Relaxed structures: P6/mmm NbB2(0001) on F-43m InP(111)B

7 cells of NbB2(0001) on 4 of InP(111)B, with [1-540] along [10-1]; the film is strained by +1.6% and +1.6% in the plane and −0.9% along its normal. The learned potential PET-MAD placed the film on the substrate, for up to three pairs of terminations. DFT then relaxed up to 6 Å on each side of the interface, with the rest of the substrate held and the rest of the film rigid, and the same atoms of each slab alone.

The interface (56 B, 28 In, 28 Nb and 28 P atoms), relaxed in r2SCAN+rVV10:
140
Lattice="8.3241 0 0 -4.162 7.2089 0 0 0 50.4" pbc="T T F"
P -2.079 6.01 7.215
In -2.077 3.839 8.783
In -3.952 7.098 8.789
In -0.203 7.091 8.79
P 6.247 1.202 9.372
In 2.088 3.614 9.674
P 2.087 1.191 9.964
P -0.014 4.817 9.963
P 4.189 4.822 9.964
In 6.242 1.203 12.153
In 2.081 1.203 12.489
In 0.002 4.806 12.489
In 4.161 4.806 12.49
P 0 2.403 13.249
P 4.162 2.403 13.249
P -2.081 6.007 13.249
P 2.081 6.007 13.249
In 0 2.403 15.798
In 4.162 2.403 15.798
In -2.081 6.007 15.798
In 2.081 6.007 15.798
P 0 0 16.648
P 4.162 0 16.648
P -2.081 3.604 16.648
P 2.081 3.604 16.648
In 0 0 19.196
In 4.162 0 19.196
In -2.081 3.604 19.196
In 2.081 3.604 19.196
P 2.081 1.202 20.046
P 6.243 1.202 20.046
P 0 4.806 20.046
P 4.162 4.806 20.046
In 2.081 1.202 22.595
In 6.243 1.202 22.595
In 0 4.806 22.595
In 4.162 4.806 22.595
P 0 2.403 23.444
P 4.162 2.403 23.444
P -2.081 6.007 23.444
P 2.081 6.007 23.444
In -0.043 2.395 25.968
In -2.033 5.977 25.959
In 2.114 6.024 25.985
In 4.099 2.438 26.076
P 1.966 3.645 26.849
P -4.082 7.197 26.815
P 0.024 7.202 26.796
P 6.237 3.604 26.896
In 1.249 3.884 29.292
In 0.11 6.741 29.28
In -3.692 7.144 29.315
In -1.807 3.765 29.421
P 6.445 0.987 29.9
P 2.725 1.589 29.946
P 3.746 4.645 29.953
Nb -0.042 5.252 31.711
Nb 2.975 6.37 31.741
Nb 1.784 0.195 31.836
Nb 4.698 1.177 31.758
Nb -0.665 2.216 31.786
Nb 2.42 3.271 31.799
Nb 5.288 4.317 31.882
B -0.038 0.517 33.321
B 6.512 0.865 33.342
B 1.154 1.889 33.315
B 5.923 2.571 33.315
B 4.14 2.904 33.343
B 0.578 3.616 33.303
B -1.196 3.937 33.325
B 1.753 4.992 33.297
B -1.795 5.659 33.321
B 4.716 6.004 33.333
B 1.157 6.691 33.276
B -0.606 7.017 33.307
B 2.934 1.542 33.358
B 3.533 4.642 33.376
Nb 1.748 0.164 35.001
Nb 4.722 1.196 34.988
Nb -0.613 2.233 35.001
Nb 2.342 3.259 34.999
Nb 5.331 4.285 35.001
Nb -0.021 5.327 34.986
Nb 2.936 6.357 34.995
B -0.028 0.513 36.626
B 6.512 0.857 36.626
B 2.945 1.543 36.626
B 1.161 1.887 36.626
B 5.917 2.573 36.626
B 4.134 2.917 36.626
B 0.566 3.603 36.626
B -1.217 3.946 36.626
B 3.539 4.633 36.626
B 1.755 4.976 36.626
B -1.812 5.663 36.626
B 4.728 6.006 36.626
B 1.161 6.693 36.626
B -0.623 7.036 36.626
Nb 1.755 0.17 38.27
Nb 4.728 1.2 38.27
Nb -0.623 2.23 38.27
Nb 2.35 3.26 38.27
Nb 5.323 4.29 38.27
Nb -0.028 5.319 38.27
Nb 2.945 6.349 38.27
B -0.03 0.512 39.915
B 6.511 0.854 39.916
B 2.943 1.542 39.915
B 1.16 1.884 39.916
B 5.916 2.571 39.915
B 4.133 2.914 39.916
B 0.565 3.601 39.915
B -1.218 3.944 39.916
B 3.538 4.631 39.915
B 1.755 4.974 39.916
B -1.814 5.661 39.915
B 4.728 6.004 39.916
B 1.159 6.691 39.915
B -0.624 7.033 39.916
Nb 1.754 0.166 41.575
Nb 4.727 1.196 41.575
Nb -0.624 2.225 41.575
Nb 2.348 3.255 41.575
Nb 5.321 4.285 41.575
Nb -0.03 5.315 41.575
Nb 2.943 6.345 41.575
B -0.03 0.509 43.184
B 6.51 0.854 43.185
B 2.943 1.539 43.184
B 1.159 1.884 43.185
B 5.916 2.569 43.184
B 4.132 2.914 43.185
B 0.564 3.599 43.184
B -1.219 3.944 43.185
B 3.537 4.628 43.184
B 1.754 4.974 43.185
B -1.814 5.658 43.184
B 4.727 6.004 43.185
B 1.159 6.688 43.184
B -0.624 7.033 43.185

The strained slab of P6/mmm NbB2(0001) alone (56 B and 28 Nb atoms), relaxed in r2SCAN+rVV10:
84
Lattice="8.3241 0 0 -4.162 7.2089 0 0 0 25.6" pbc="T T F"
Nb 1.763 0.162 7.144
Nb 4.736 1.192 7.144
Nb -0.616 2.222 7.144
Nb 2.357 3.252 7.144
Nb 5.33 4.282 7.144
Nb -0.021 5.312 7.144
Nb 2.952 6.341 7.144
B -0.025 0.505 8.609
B 6.523 0.85 8.609
B 2.948 1.535 8.609
B 1.171 1.879 8.609
B 5.921 2.565 8.609
B 4.144 2.909 8.609
B 0.57 3.595 8.609
B -1.207 3.939 8.609
B 3.543 4.625 8.609
B 1.766 4.969 8.609
B -1.808 5.654 8.609
B 4.739 5.999 8.609
B 1.165 6.684 8.609
B -0.612 7.029 8.609
Nb 1.763 0.163 10.288
Nb 4.735 1.192 10.288
Nb -0.616 2.222 10.288
Nb 2.357 3.252 10.288
Nb 5.33 4.282 10.288
Nb -0.021 5.312 10.288
Nb 2.952 6.342 10.288
B -0.021 0.506 11.923
B 6.519 0.849 11.923
B 2.952 1.536 11.923
B 1.168 1.879 11.923
B 5.925 2.565 11.923
B 4.141 2.909 11.923
B 0.573 3.595 11.923
B -1.21 3.938 11.923
B 3.546 4.625 11.923
B 1.763 4.968 11.923
B -1.805 5.655 11.923
B 4.736 5.998 11.923
B 1.168 6.685 11.923
B -0.616 7.028 11.923
Nb 1.763 0.163 13.568
Nb 4.735 1.192 13.568
Nb -0.616 2.222 13.568
Nb 2.357 3.252 13.568
Nb 5.33 4.282 13.568
Nb -0.021 5.312 13.568
Nb 2.952 6.341 13.568
B -0.023 0.504 15.213
B 6.519 0.847 15.213
B 2.95 1.534 15.213
B 1.167 1.876 15.213
B 5.923 2.564 15.213
B 4.14 2.906 15.213
B 0.572 3.593 15.213
B -1.211 3.936 15.213
B 3.545 4.623 15.213
B 1.762 4.966 15.213
B -1.806 5.653 15.213
B 4.735 5.996 15.213
B 1.166 6.683 15.213
B -0.616 7.026 15.213
Nb 1.761 0.158 16.873
Nb 4.734 1.188 16.873
Nb -0.617 2.218 16.873
Nb 2.356 3.248 16.873
Nb 5.328 4.277 16.873
Nb -0.023 5.307 16.873
Nb 2.95 6.337 16.873
B -0.023 0.501 18.482
B 6.518 0.847 18.483
B 2.95 1.531 18.482
B 1.167 1.876 18.483
B 5.923 2.561 18.482
B 4.139 2.906 18.483
B 0.571 3.591 18.482
B -1.212 3.936 18.483
B 3.544 4.621 18.482
B 1.761 4.966 18.483
B -1.807 5.65 18.482
B 4.734 5.996 18.483
B 1.166 6.68 18.482
B -0.617 7.026 18.483
